Relaxed structures from a DFT study of an O vacancy holding one H in amorphous In-Zn oxide (In:Zn = 5:1)

They can include metastable forms and reference structures, such as a clean host or a free molecule. Learned potentials proposed many of the starting structures, and made any amorphous part.

A periodic cell (HIn60O101Zn12, net moment 1 μB), relaxed in HSE06:
174
Lattice="13.2382 0 0 0 13.2382 0 0 0 13.2382" pbc="T T T"
O 3.778 11.639 0.018
O 7.382 1.966 0.179
In 13.071 12.139 0.236
In 11.122 1.72 0.317
Zn 7.244 8.097 0.365
O 12.555 8.527 0.492
In 9.448 10.394 0.519
Zn 7.98 0.085 0.586
O 5.845 6.703 0.592
In 5.376 1.877 0.711
In 2.405 10.297 0.782
In 5.678 10.997 0.809
O 10.238 3.46 1.032
O 2.552 5.97 1.028
In 3.945 7.538 1.027
O 10.703 6.154 1.069
O 11.224 11.366 1.072
O 1.366 3.32 1.18
O 6.074 13.006 1.262
In 3.324 4.175 1.37
In 0.668 7.065 1.439
O 12.447 0.688 1.595
O 9.517 0.754 1.594
O 2.117 8.473 1.58
In 1.357 1.35 1.689
O 7.889 4.781 1.711
O 4.458 9.626 1.678
O 7.72 10.839 1.728
O 0.805 11.099 1.871
O 3.667 2.149 1.953
In 8.401 2.745 2.115
Zn 9.68 7.267 2.243
O 10.1 9.185 2.229
In 12.179 9.715 2.194
O 7.784 7.8 2.332
O 13.142 5.468 2.427
In 11.193 4.603 2.549
In 6.51 6.07 2.593
In 10.963 12.821 2.708
O 6.43 2.072 2.806
O 4.792 7.331 3.068
O 4.553 4.686 3.182
In 6.107 13.235 3.335
O 1.524 0.361 3.44
In 8.296 9.654 3.355
O 12.905 8.168 3.49
O 12.448 3.276 3.706
O 9.675 3.4 3.748
O 12.112 11.327 3.693
O 10.262 6.142 3.785
In 4.581 9.356 3.773
In 4.425 2.731 3.872
In 1.034 11.549 3.933
In 0.753 4.595 4.109
O 5.046 11.45 4.109
O 2.595 9.931 4.215
O 10.255 0.476 4.413
O 4.56 0.793 4.56
In 4.04 6.174 4.647
O 1.969 6.395 4.622
O 6.674 9.401 4.628
O 9.482 10.866 4.562
O 2.286 3.199 4.733
O 6.894 5.866 4.803
Zn 11.702 7.053 4.76
In 1.272 8.472 4.79
In 11.15 2.256 4.906
In 8.929 4.963 4.972
O 7.2 13.067 5.111
Zn 3.711 12.363 5.284
In 1.425 1.251 5.352
In 11.35 10.311 5.448
O 4.534 8.011 5.646
O 0.23 10.169 5.582
O 12.897 5.662 5.711
Zn 6.608 7.692 5.677
O 1.877 12.365 5.712
O 12.696 1.14 5.844
In 9.213 12.55 5.752
O 5.065 3.075 5.94
O 10.934 8.377 5.932
In 6.306 11.111 5.867
O 7.954 3.378 5.996
In 5.803 1.097 6.293
Zn 6.403 4.458 6.325
O 3.693 5.487 6.699
O 9.963 5.524 6.667
In 1.576 5.996 6.814
O 10.923 2.87 6.936
In 3.209 3.42 6.94
O 4.948 12.465 6.879
O 2.779 1.428 7.007
O 7.869 7.963 7.044
O 1.63 8.057 6.965
O 8.011 11.329 7.107
O 11.175 11.683 7.089
In 11.818 4.755 7.31
In 0.88 11.214 7.252
O 9.547 0.607 7.436
O 1.175 4.036 7.352
In 3.676 8.78 7.408
In 9.858 7.432 7.5
O 5.509 9.888 7.511
In 11.774 0.619 7.643
In 8.868 2.615 7.623
O 6.918 1.316 7.977
O 6.451 5.172 8.077
O 2.672 10.557 8.224
O 0.406 13.001 8.197
O 11.861 6.785 8.318
In 7.554 9.565 8.269
O 13.046 9.981 8.588
In 8.066 12.843 8.649
In 2.263 0.564 8.799
In 4.63 5.701 8.834
In 0.248 7.975 8.756
In 4.674 11.45 8.809
O 9.676 9.13 8.877
In 11.112 10.627 9.005
O 3.517 3.93 9.113
O 4.104 7.663 9.064
O 1.45 6.22 9.237
O 12.296 4.252 9.342
O 8.943 3.391 9.54
In 1.225 4.08 9.463
O 9.247 6.446 9.467
O 6.682 11.464 9.492
O 4.196 0.128 9.63
Zn 5.817 1.217 9.661
O 11.514 1.171 9.704
In 7.639 5.187 9.77
O 9.518 11.748 9.801
O 1.514 2.06 10.066
Zn 11.232 6.07 10.074
O 7.261 8.886 10.256
In 2.027 10.39 10.441
O 7.748 0.608 10.504
O 5.913 2.961 10.45
O 4.123 10.265 10.508
O 1.712 12.523 10.495
In 10.944 3.177 10.552
O 5.783 6.181 10.646
O 1.03 8.55 10.644
In 9.243 8.067 10.78
In 5.137 8.371 10.832
H 11.78 10.53 10.893
In 0.059 0.906 11.012
In 9.972 0.002 11.102
O 11.34 7.86 11.127
In 3.965 3.263 11.174
In 7.516 10.822 11.225
In 1.98 6.737 11.319
In 7.774 2.498 11.405
O 2.146 4.498 11.439
O 10.774 4.993 11.648
O 7.738 4.575 11.84
Zn 12.721 9.276 11.832
O 9.815 1.926 11.881
In 3.105 13.046 11.954
O 12.549 2.671 12.113
O 3.592 7.746 12.127
O 11.817 13.164 12.141
O 4.191 1.467 12.238
Zn 5.997 5.35 12.448
O 0.998 10.631 12.394
O 8.674 12.027 12.507
O 0.297 6.211 12.605
O 8.692 7.301 12.622
O 6.383 9.664 12.604
In 0.515 4.186 12.8
Zn 11.618 6.904 12.793
O 1.334 0.402 13.035
O 4.772 3.932 13.093
In 9.229 5.185 13.16

A periodic cell (HIn60O101Zn12, charge -1), relaxed in r2SCAN:
174
Lattice="13.2382 0 0 0 13.2382 0 0 0 13.2382" pbc="T T T"
O 7.386 1.923 0.207
In 11.107 1.706 0.302
In 9.466 10.479 0.348
In 13.125 12.169 0.252
Zn 7.213 7.846 0.395
In 5.649 10.905 0.454
O 12.63 8.408 0.565
Zn 7.949 0.014 0.673
In 5.365 1.827 0.736
O 5.799 6.406 0.703
In 2.395 10.266 0.837
O 2.686 6.027 0.867
In 4.105 7.688 0.93
O 10.276 3.449 1.045
O 11.253 11.374 1.02
O 10.736 6.132 1.105
O 1.329 3.415 1.164
In 3.341 4.22 1.345
In 0.832 6.97 1.309
O 5.991 12.97 1.289
O 7.712 10.804 1.482
O 12.451 0.698 1.569
O 9.499 0.762 1.615
In 1.369 1.421 1.682
O 2.175 8.444 1.702
O 4.391 9.864 1.749
O 7.953 4.737 1.823
O 3.611 2.169 1.949
O 0.811 11.101 1.869
O 10.069 9.182 2.048
In 12.161 9.708 2.136
In 8.414 2.693 2.159
Zn 9.691 7.274 2.232
O 7.78 7.719 2.353
O 13.162 5.635 2.545
In 11.241 4.638 2.565
In 6.478 5.99 2.66
In 10.935 12.793 2.686
O 6.391 2.074 2.834
O 4.801 7.414 3.053
O 4.538 4.732 3.193
In 8.242 9.668 3.179
In 6.005 13.167 3.331
O 1.529 0.382 3.425
O 12.168 11.371 3.627
O 12.518 3.299 3.681
O 9.732 3.422 3.759
O 10.25 6.18 3.82
O 12.605 8.417 3.783
In 4.533 9.422 3.785
In 4.432 2.755 3.857
In 1.06 11.576 3.959
In 0.765 4.66 4.171
O 2.525 9.952 4.237
O 9.516 10.917 4.288
O 4.974 11.467 4.261
O 10.25 0.535 4.355
O 4.532 0.821 4.59
In 4.02 6.26 4.637
O 6.696 9.434 4.572
O 2.315 3.241 4.723
O 1.938 6.463 4.667
O 6.864 5.9 4.844
In 1.189 8.509 4.825
In 11.185 2.281 4.878
In 8.902 4.973 4.943
Zn 11.588 7.081 4.914
O 7.231 13.061 5.056
In 11.365 10.194 5.198
In 1.442 1.292 5.322
Zn 3.712 12.436 5.451
Zn 6.58 7.766 5.663
O 4.503 8.076 5.661
O 0.205 10.228 5.657
In 9.278 12.514 5.657
O 12.713 1.172 5.82
O 12.856 5.731 5.765
O 1.861 12.411 5.772
O 5.085 3.125 5.924
O 7.904 3.353 5.929
In 6.355 11.107 5.885
O 10.829 8.432 6.113
In 5.934 1.176 6.207
Zn 6.4 4.515 6.319
O 3.69 5.535 6.699
O 9.873 5.495 6.715
O 11.134 11.74 6.731
O 10.944 2.898 6.936
In 3.221 3.443 6.902
In 1.569 6.04 6.886
O 5.054 12.561 6.924
O 2.789 1.441 6.986
O 1.554 8.122 7.012
O 7.737 7.987 7.114
O 8.118 11.268 7.053
O 9.553 0.664 7.34
O 1.163 4.022 7.289
In 11.789 4.8 7.349
In 0.801 11.262 7.32
In 3.625 8.807 7.455
O 5.455 9.919 7.491
In 11.736 0.738 7.618
In 8.866 2.682 7.591
In 9.689 7.395 7.592
O 6.981 1.377 7.952
O 6.482 5.183 8.078
O 2.613 10.606 8.254
O 0.32 13.066 8.251
O 11.76 6.809 8.363
In 7.425 9.56 8.44
In 10.859 10.609 8.449
In 8.109 12.845 8.543
In 0.125 8.052 8.741
O 12.836 10.078 8.682
In 2.267 0.548 8.755
In 4.64 5.713 8.815
In 4.689 11.491 8.78
O 9.555 9.131 8.931
O 3.521 3.916 9.064
O 4.037 7.654 9.114
O 1.375 6.207 9.155
In 1.224 4.048 9.408
O 12.308 4.264 9.351
O 6.761 11.445 9.399
Zn 5.769 1.319 9.519
O 9.764 11.95 9.543
O 4.204 0.174 9.611
O 8.932 3.382 9.552
O 9.217 6.47 9.581
O 11.52 1.26 9.684
In 7.599 5.181 9.835
O 1.575 2.053 10.062
Zn 11.182 6.147 10.133
O 7.145 8.703 10.307
O 5.953 3.008 10.391
O 7.563 0.544 10.478
In 10.931 3.207 10.547
O 4.19 10.293 10.457
In 2.115 10.377 10.53
O 1.711 12.512 10.466
O 1.052 8.546 10.559
O 5.687 6.041 10.693
In 0.084 0.874 10.924
In 9.132 8.172 10.89
In 5.158 8.359 10.925
In 3.983 3.254 11.131
In 10.099 13.221 11.056
In 2.018 6.704 11.198
O 11.387 7.951 11.175
In 7.752 2.445 11.431
O 2.159 4.487 11.374
In 6.868 11.958 11.429
O 10.826 5.02 11.69
O 9.804 1.903 11.849
O 7.751 4.511 11.889
Zn 12.908 9.036 11.94
In 3.121 13.088 11.902
H 9.65 9.71 12
O 12.536 2.619 12.072
O 3.433 7.862 12.091
O 11.917 13.072 12.052
O 4.292 1.439 12.175
O 0.877 10.553 12.367
Zn 5.987 5.23 12.464
O 0.301 6.197 12.518
O 8.83 12.235 12.471
In 0.499 4.154 12.694
O 8.715 7.178 12.687
Zn 11.592 6.853 12.795
O 5.833 8.929 12.904
O 1.379 0.441 13.032
O 3.65 11.51 13.043
O 4.762 3.83 13.082
In 9.233 5.13 13.221

A periodic cell (HIn60O101Zn12, charge -1), relaxed in HSE06:
174
Lattice="13.2382 0 0 0 13.2382 0 0 0 13.2382" pbc="T T T"
O 7.375 1.919 0.199
In 13.118 12.163 0.236
In 11.091 1.736 0.305
Zn 7.191 7.84 0.403
In 9.474 10.49 0.361
In 5.649 10.901 0.429
O 12.642 8.393 0.591
Zn 7.953 0.023 0.68
In 5.365 1.815 0.732
O 5.797 6.385 0.718
In 4.106 7.67 0.894
In 2.414 10.321 0.864
O 2.695 6.003 0.956
O 11.26 11.377 1.027
O 1.354 3.382 1.144
O 10.27 3.462 1.055
O 10.717 6.127 1.104
In 0.85 6.957 1.316
O 5.993 12.968 1.304
In 3.36 4.2 1.357
O 12.433 0.711 1.539
O 2.204 8.447 1.548
O 7.718 10.784 1.472
O 9.503 0.779 1.623
In 1.361 1.41 1.688
O 7.94 4.74 1.814
O 4.388 9.934 1.765
O 0.804 11.113 1.866
O 3.638 2.173 1.964
O 10.072 9.19 2.055
In 12.157 9.703 2.144
In 8.403 2.71 2.163
Zn 9.687 7.28 2.237
O 7.778 7.728 2.36
O 13.17 5.628 2.547
In 11.232 4.651 2.572
In 6.48 6.001 2.667
In 10.961 12.816 2.675
O 6.4 2.067 2.832
O 4.792 7.431 3.045
O 4.55 4.734 3.223
In 8.238 9.676 3.176
In 5.987 13.165 3.334
O 1.486 0.391 3.431
O 12.16 11.366 3.623
O 12.485 3.334 3.711
O 9.713 3.428 3.762
O 10.256 6.18 3.821
O 12.612 8.427 3.797
In 4.522 9.435 3.774
In 4.453 2.76 3.864
In 1.048 11.572 3.956
In 0.749 4.67 4.192
O 2.487 9.927 4.176
O 9.502 10.896 4.317
O 4.963 11.467 4.284
O 10.285 0.519 4.363
O 4.537 0.828 4.588
In 3.999 6.285 4.619
O 6.693 9.452 4.564
O 2.295 3.239 4.722
O 1.928 6.476 4.68
O 6.89 5.909 4.84
In 11.162 2.293 4.887
Zn 11.579 7.086 4.935
In 1.173 8.517 4.859
In 8.916 4.984 4.955
O 7.223 13.059 5.045
In 11.362 10.208 5.206
In 1.426 1.296 5.326
Zn 3.707 12.452 5.463
In 9.271 12.512 5.648
Zn 6.588 7.782 5.655
O 4.489 8.094 5.652
O 0.202 10.243 5.664
O 12.708 1.223 5.848
O 12.869 5.735 5.796
O 1.85 12.411 5.755
O 5.095 3.099 5.934
In 6.349 11.107 5.888
O 7.933 3.384 5.953
O 10.841 8.454 6.129
In 5.931 1.151 6.211
Zn 6.403 4.513 6.312
O 3.705 5.524 6.675
O 9.902 5.563 6.689
O 11.114 11.733 6.737
O 10.917 2.935 6.922
In 3.23 3.44 6.893
In 1.595 6.041 6.892
O 5.051 12.557 6.929
O 2.764 1.448 6.987
O 1.561 8.116 7.024
O 7.741 8.016 7.118
O 8.101 11.289 7.052
O 9.561 0.664 7.329
O 1.204 4.037 7.295
In 0.81 11.26 7.322
In 11.77 4.825 7.357
In 3.642 8.805 7.463
O 5.458 9.929 7.496
In 11.734 0.735 7.615
In 8.866 2.666 7.595
In 9.689 7.431 7.598
O 6.989 1.355 7.941
O 6.499 5.155 8.085
O 2.614 10.601 8.239
O 0.322 13.058 8.24
O 11.762 6.829 8.385
In 7.418 9.569 8.449
In 10.862 10.614 8.457
In 8.122 12.841 8.543
In 0.131 8.059 8.739
O 12.829 10.073 8.665
In 2.264 0.551 8.754
In 4.669 5.688 8.813
In 4.69 11.483 8.789
O 9.549 9.154 8.946
O 3.536 3.915 9.067
O 4.086 7.625 9.073
O 1.365 6.205 9.157
O 12.31 4.254 9.332
In 1.224 4.042 9.393
O 6.762 11.456 9.401
Zn 5.78 1.296 9.516
O 8.94 3.381 9.542
O 9.786 11.976 9.534
O 4.197 0.163 9.592
O 9.204 6.493 9.577
O 11.517 1.271 9.667
In 7.62 5.178 9.835
O 1.54 2.045 10.037
Zn 11.165 6.171 10.146
O 7.139 8.731 10.321
O 5.948 2.967 10.414
O 4.167 10.242 10.422
O 7.58 0.536 10.479
In 10.933 3.212 10.538
In 2.109 10.388 10.54
O 1.713 12.52 10.467
O 1.055 8.551 10.558
O 5.732 6.02 10.675
In 0.058 0.875 10.887
In 9.116 8.175 10.899
In 5.158 8.333 10.911
In 3.993 3.254 11.136
In 10.106 13.214 11.068
In 1.987 6.682 11.176
O 11.372 7.954 11.21
In 7.757 2.435 11.431
O 2.151 4.46 11.356
In 6.891 11.949 11.429
O 10.809 5.011 11.678
O 9.817 1.895 11.84
O 7.766 4.491 11.882
In 3.092 13.098 11.918
O 3.481 7.709 12.04
Zn 12.918 9.029 11.964
H 9.65 9.707 12.024
O 11.941 13.039 12.007
O 12.533 2.615 12.071
O 4.25 1.446 12.191
O 0.877 10.56 12.364
Zn 5.998 5.222 12.463
O 0.317 6.163 12.535
O 8.846 12.239 12.477
In 0.526 4.122 12.688
O 8.683 7.171 12.675
Zn 11.607 6.84 12.812
O 5.769 8.898 12.923
O 3.651 11.491 12.984
O 1.382 0.414 13.072
O 4.758 3.825 13.078
In 9.225 5.136 13.217

A periodic cell (HIn60O101Zn12, charge +1), relaxed in r2SCAN:
174
Lattice="13.2382 0 0 0 13.2382 0 0 0 13.2382" pbc="T T T"
O 3.718 11.744 0.089
O 7.426 2.005 0.167
In 13.109 12.139 0.228
In 11.19 1.645 0.31
Zn 8.005 0.125 0.491
O 5.98 6.818 0.53
Zn 7.195 8.416 0.48
O 12.516 8.492 0.478
In 9.499 10.448 0.597
In 5.414 1.889 0.698
In 2.409 10.266 0.729
In 5.606 11.055 0.762
O 2.573 5.974 0.997
O 10.543 6.163 0.98
In 3.984 7.542 1.015
O 10.326 3.362 1.113
O 11.267 11.369 1.081
O 1.376 3.323 1.241
O 6.154 13.012 1.25
In 3.344 4.172 1.361
In 0.683 7.073 1.417
O 12.505 0.646 1.619
O 9.519 0.707 1.598
O 2.134 8.472 1.627
O 7.611 10.558 1.619
In 1.455 1.317 1.653
O 7.915 4.674 1.732
O 4.455 9.628 1.659
O 3.689 2.121 1.929
O 0.819 11.066 1.859
In 8.429 2.636 2.216
In 12.225 9.71 2.192
Zn 9.72 7.287 2.271
O 7.827 7.765 2.313
O 10.136 9.194 2.283
O 13.113 5.454 2.35
In 6.55 6.042 2.543
In 11.2 4.597 2.586
In 10.987 12.817 2.747
O 6.434 2.054 2.825
O 4.836 7.315 3.031
O 4.596 4.674 3.141
In 6.094 13.223 3.34
O 1.603 0.335 3.417
In 8.306 9.614 3.386
O 12.93 8.131 3.457
O 12.483 3.263 3.706
O 12.147 11.333 3.701
O 9.7 3.395 3.788
O 10.276 6.139 3.783
In 4.599 9.348 3.756
In 4.429 2.722 3.868
In 1.073 11.542 3.92
In 0.791 4.596 4.037
O 5.048 11.449 4.102
O 2.626 9.94 4.252
O 10.215 0.512 4.411
O 9.486 10.931 4.495
O 4.545 0.783 4.573
In 4.075 6.151 4.624
O 1.992 6.377 4.571
O 6.677 9.383 4.641
O 2.32 3.206 4.711
Zn 11.74 7.053 4.734
O 6.89 5.853 4.783
In 1.293 8.458 4.768
In 11.182 2.254 4.921
In 8.916 4.962 4.984
O 7.194 13.074 5.127
In 1.447 1.256 5.315
Zn 3.712 12.349 5.301
In 11.341 10.311 5.416
O 4.543 7.993 5.625
O 0.222 10.13 5.582
O 12.9 5.661 5.657
Zn 6.594 7.664 5.681
O 1.878 12.372 5.714
O 12.712 1.085 5.796
In 9.206 12.566 5.766
O 5.069 3.094 5.932
O 10.891 8.366 5.852
In 6.303 11.115 5.87
O 7.939 3.35 5.999
In 5.797 1.112 6.309
Zn 6.402 4.461 6.322
O 3.679 5.497 6.693
O 9.965 5.462 6.696
In 1.561 5.986 6.787
In 3.204 3.425 6.935
O 4.945 12.47 6.904
O 2.817 1.419 6.98
O 10.96 2.818 6.984
O 7.883 7.928 7.017
O 1.614 8.054 6.95
O 8.024 11.31 7.107
O 11.216 11.678 7.071
In 0.854 11.236 7.224
O 1.125 4.016 7.335
In 11.868 4.726 7.289
In 3.654 8.797 7.375
O 9.541 0.585 7.477
In 9.878 7.411 7.454
O 5.502 9.881 7.498
In 11.772 0.657 7.636
In 8.86 2.602 7.643
O 6.915 1.308 8.01
O 6.433 5.241 8.037
In 7.532 9.536 8.248
O 2.669 10.586 8.172
O 0.384 13.023 8.195
O 11.868 6.784 8.275
O 13.136 10.034 8.703
In 8.044 12.8 8.684
In 2.264 0.565 8.768
In 4.593 5.744 8.815
In 0.253 7.964 8.76
O 9.727 9.148 8.786
In 4.673 11.442 8.83
In 11.15 10.669 8.988
O 3.517 3.931 9.097
O 4.059 7.714 9.077
O 1.476 6.205 9.21
O 12.292 4.283 9.362
In 1.236 4.077 9.466
O 9.269 6.449 9.501
O 6.697 11.393 9.54
O 8.933 3.414 9.561
O 4.198 0.139 9.674
Zn 5.806 1.24 9.673
O 11.501 1.162 9.72
In 7.606 5.226 9.744
O 9.529 11.703 9.828
O 1.53 2.063 10.051
Zn 11.244 6.016 10.05
O 7.25 8.779 10.195
O 5.948 3.013 10.412
In 1.911 10.393 10.354
O 7.772 0.612 10.53
In 10.967 3.147 10.548
O 4.018 10.327 10.528
O 1.676 12.535 10.461
O 5.747 6.173 10.635
In 9.345 8.173 10.655
O 0.996 8.504 10.67
In 5.098 8.437 10.845
In 0.084 0.879 11.002
H 11.712 10.42 10.96
In 9.942 0.006 11.109
O 11.362 7.769 11.104
In 3.99 3.294 11.165
In 1.992 6.721 11.321
In 7.558 10.668 11.283
In 7.784 2.54 11.373
O 2.164 4.494 11.456
O 10.782 4.958 11.682
O 9.815 1.954 11.919
O 7.76 4.682 11.858
Zn 12.698 9.245 11.85
In 3.154 13.046 11.861
O 12.572 2.65 12.11
O 3.576 7.767 12.147
O 4.24 1.483 12.215
O 11.803 13.154 12.15
Zn 5.986 5.409 12.438
O 0.973 10.613 12.369
O 8.799 9.019 12.496
O 6.127 9.691 12.499
O 8.692 11.984 12.531
O 0.29 6.191 12.602
In 0.529 4.165 12.834
Zn 11.623 6.812 12.77
O 1.355 0.42 12.972
O 4.82 3.963 13.096
In 9.292 4.835 13.228

A periodic cell (HIn60O101Zn12, charge +1), relaxed in HSE06:
174
Lattice="13.2382 0 0 0 13.2382 0 0 0 13.2382" pbc="T T T"
O 3.708 11.717 0.05
O 7.403 1.986 0.151
In 13.088 12.137 0.217
In 11.171 1.65 0.301
Zn 7.992 0.116 0.5
O 5.982 6.822 0.545
Zn 7.189 8.431 0.499
O 12.53 8.472 0.496
In 9.495 10.446 0.581
In 5.407 1.893 0.701
In 2.385 10.287 0.728
In 5.584 11.046 0.758
O 10.534 6.144 0.978
In 3.985 7.541 1.006
O 10.324 3.358 1.123
O 2.594 5.969 1.079
O 11.257 11.362 1.075
O 1.391 3.31 1.204
O 6.137 12.986 1.264
In 3.351 4.165 1.376
In 0.699 7.05 1.429
O 2.132 8.467 1.521
O 9.511 0.707 1.598
O 12.478 0.654 1.603
O 7.61 10.529 1.597
In 1.41 1.325 1.664
O 7.9 4.669 1.723
O 4.446 9.633 1.667
O 3.704 2.136 1.944
O 0.805 11.077 1.852
In 8.42 2.644 2.219
In 12.219 9.7 2.188
Zn 9.728 7.28 2.272
O 7.837 7.762 2.329
O 10.133 9.196 2.266
O 13.116 5.465 2.4
In 11.206 4.592 2.59
In 6.559 6.053 2.552
In 10.993 12.819 2.734
O 6.443 2.036 2.813
O 4.839 7.321 3.034
O 4.591 4.673 3.174
In 6.075 13.223 3.34
O 1.557 0.348 3.419
In 8.307 9.622 3.372
O 12.938 8.151 3.473
O 12.465 3.282 3.736
O 12.142 11.324 3.688
O 9.688 3.393 3.787
O 10.291 6.128 3.781
In 4.588 9.354 3.756
In 4.42 2.727 3.881
In 1.066 11.538 3.912
In 0.773 4.603 4.086
O 5.037 11.448 4.12
O 2.598 9.919 4.204
O 10.25 0.495 4.412
O 9.481 10.918 4.506
O 4.554 0.793 4.573
In 4.058 6.172 4.615
O 1.984 6.388 4.6
O 6.679 9.401 4.626
O 2.302 3.199 4.715
Zn 11.738 7.056 4.746
O 6.922 5.859 4.781
In 1.282 8.466 4.796
In 11.168 2.257 4.933
In 8.931 4.962 4.99
O 7.193 13.069 5.107
In 1.431 1.254 5.325
Zn 3.714 12.371 5.321
In 11.347 10.323 5.415
O 4.537 8.01 5.623
O 0.225 10.147 5.587
O 12.911 5.669 5.7
Zn 6.613 7.679 5.662
O 1.871 12.368 5.694
In 9.199 12.567 5.747
O 12.709 1.13 5.834
O 5.076 3.07 5.944
O 10.911 8.387 5.864
In 6.301 11.114 5.868
O 7.963 3.366 6.015
In 5.818 1.099 6.3
Zn 6.41 4.453 6.318
O 3.702 5.483 6.678
O 9.973 5.519 6.678
In 1.591 5.99 6.803
In 3.216 3.417 6.938
O 4.959 12.473 6.903
O 2.783 1.425 6.99
O 10.937 2.86 6.967
O 1.627 8.05 6.964
O 7.888 7.961 7.017
O 8.013 11.323 7.103
O 11.217 11.676 7.067
In 0.873 11.23 7.225
O 1.174 4.032 7.343
In 11.839 4.757 7.301
O 9.551 0.589 7.445
In 3.672 8.792 7.389
In 9.879 7.446 7.453
O 5.506 9.894 7.503
In 11.776 0.636 7.638
In 8.867 2.594 7.644
O 6.928 1.288 7.997
O 6.459 5.205 8.052
O 2.678 10.579 8.166
O 0.394 13.006 8.19
O 11.858 6.81 8.296
In 7.53 9.552 8.25
O 13.134 10.028 8.689
In 8.07 12.799 8.676
In 2.256 0.569 8.778
In 4.631 5.716 8.813
In 0.255 7.97 8.758
O 9.723 9.166 8.797
In 4.683 11.442 8.834
O 4.099 7.676 9.049
In 11.16 10.668 8.977
O 3.533 3.933 9.104
O 1.457 6.208 9.226
O 12.291 4.286 9.349
In 1.239 4.077 9.454
O 9.26 6.475 9.514
O 6.708 11.413 9.549
O 8.937 3.415 9.551
O 4.189 0.129 9.661
Zn 5.811 1.222 9.654
O 11.512 1.177 9.704
In 7.632 5.231 9.752
O 9.576 11.747 9.792
O 1.499 2.062 10.039
Zn 11.231 6.027 10.062
O 7.242 8.799 10.19
O 5.937 2.971 10.436
In 1.921 10.403 10.36
O 7.807 0.622 10.506
In 10.967 3.148 10.536
O 4.019 10.278 10.49
O 1.679 12.542 10.475
O 5.783 6.159 10.627
In 9.35 8.197 10.654
O 1.011 8.513 10.661
In 5.096 8.407 10.826
H 11.695 10.418 10.948
In 0.061 0.886 10.992
In 9.933 0.006 11.112
O 11.346 7.764 11.134
In 3.998 3.296 11.175
In 1.979 6.717 11.309
In 7.521 10.66 11.294
In 7.782 2.531 11.368
O 2.167 4.484 11.437
O 10.774 4.939 11.676
O 9.818 1.953 11.908
O 7.774 4.661 11.859
Zn 12.708 9.229 11.856
In 3.116 13.072 11.892
O 12.565 2.646 12.108
O 3.607 7.679 12.12
O 11.797 13.158 12.138
O 4.202 1.494 12.238
Zn 5.999 5.41 12.447
O 0.961 10.624 12.363
O 8.788 9.037 12.479
O 6.106 9.691 12.5
O 8.673 11.975 12.516
O 0.314 6.164 12.62
In 0.552 4.138 12.799
Zn 11.639 6.798 12.788
O 1.333 0.414 12.998
O 4.81 3.968 13.098
In 9.299 4.817 13.227
